Relaxed point defects in SmBi2O4Br (P4/mmm)

Each is one defect in a periodic cell, named by the atoms that it adds and removes. Nearby atoms may have rearranged, and its site needn't be the most stable one. Unless it was free, the lattice is the bulk crystal's, which may come from another functional.

Fe in place of one Sm atom (Bi16Br8FeO32Sm7, charge -3), loosely relaxed in r2SCAN:
64
Lattice="-7.8388 -7.8388 0 7.8388 -7.8388 0 0 -7.8388 9.3041" pbc="T T T"
Fe 6.92 -8.758 0.011
Sm -0.009 -7.846 0
Sm 3.912 -7.827 0.006
Sm 3.888 -3.951 0
Sm -3.913 -3.912 -0.001
Sm 0.011 -3.927 0.001
O 0.138 -1.932 1.332
O -1.982 -11.754 1.407
O 1.987 -11.743 1.423
O -3.924 -9.817 1.411
O -0.015 -9.813 1.43
O 3.819 -9.78 1.42
O -1.977 -7.857 1.424
O 1.93 -7.84 1.443
O 5.909 -7.707 1.354
O -3.902 -5.852 1.427
O 0 -5.908 1.441
O 3.895 -5.884 1.441
O -1.943 -4.025 1.413
O 1.953 -3.948 1.438
O -5.751 -7.787 1.549
O 0.044 -13.583 1.553
Bi 5.899 -9.783 2.269
Bi -1.885 -13.711 2.507
Bi -1.982 -9.818 2.507
Bi 1.935 -9.811 2.529
Bi -5.878 -9.721 2.503
Bi -1.974 -5.904 2.528
Bi 1.965 -5.872 2.526
Bi 1.951 -13.725 2.553
Br 0.001 -15.672 4.638
Br 7.816 -11.749 4.617
Br 3.935 -7.869 4.607
Br -3.903 -11.744 4.654
Br -0.025 -11.739 4.693
Br 3.937 -11.748 4.655
Br -3.9 -7.858 4.69
Br 0.005 -7.841 4.673
Bi -5.884 -13.724 6.747
Bi -1.981 -17.659 6.795
Bi 1.934 -17.648 6.773
Bi -1.972 -13.741 6.773
Bi 1.965 -13.714 6.779
Bi 5.954 -13.724 6.811
Bi 1.958 -9.726 6.806
Bi -1.946 -9.779 7.034
O -5.746 -15.631 7.747
O 0.054 -21.427 7.751
O -1.979 -19.604 7.892
O 1.988 -19.578 7.876
O -3.921 -17.66 7.891
O -0.022 -17.653 7.877
O 3.813 -17.617 7.89
O -1.976 -15.695 7.876
O 1.93 -15.679 7.867
O -3.904 -13.689 7.877
O -0.005 -13.747 7.862
O 3.886 -13.727 7.869
O -1.941 -11.857 7.885
O 1.951 -11.788 7.87
O 5.912 -15.547 7.982
O 0.123 -9.764 7.958
Sm 0.032 -19.666 9.302
Sm -3.991 -15.646 9.301
